Relaxed crystal structures

InAlSb2 (R3m), relaxed in HSE06:
{"group": "R3m", "cell": {"a": 4.491, "c": 22.022}, "sites": [["In", "3a", 0, 0, 0], ["Al", "3a", 0, 0, 0.4991], ["Sb", "3a", 0, 0, 0.1285], ["Sb", "3a", 0, 0, 0.62]]}

InAlAs2 (R3m), relaxed in HSE06:
{"group": "R3m", "cell": {"a": 4.164, "c": 20.43}, "sites": [["In", "3a", 0, 0, 0], ["Al", "3a", 0, 0, 0.4991], ["As", "3a", 0, 0, 0.1293], ["As", "3a", 0, 0, 0.6189]]}
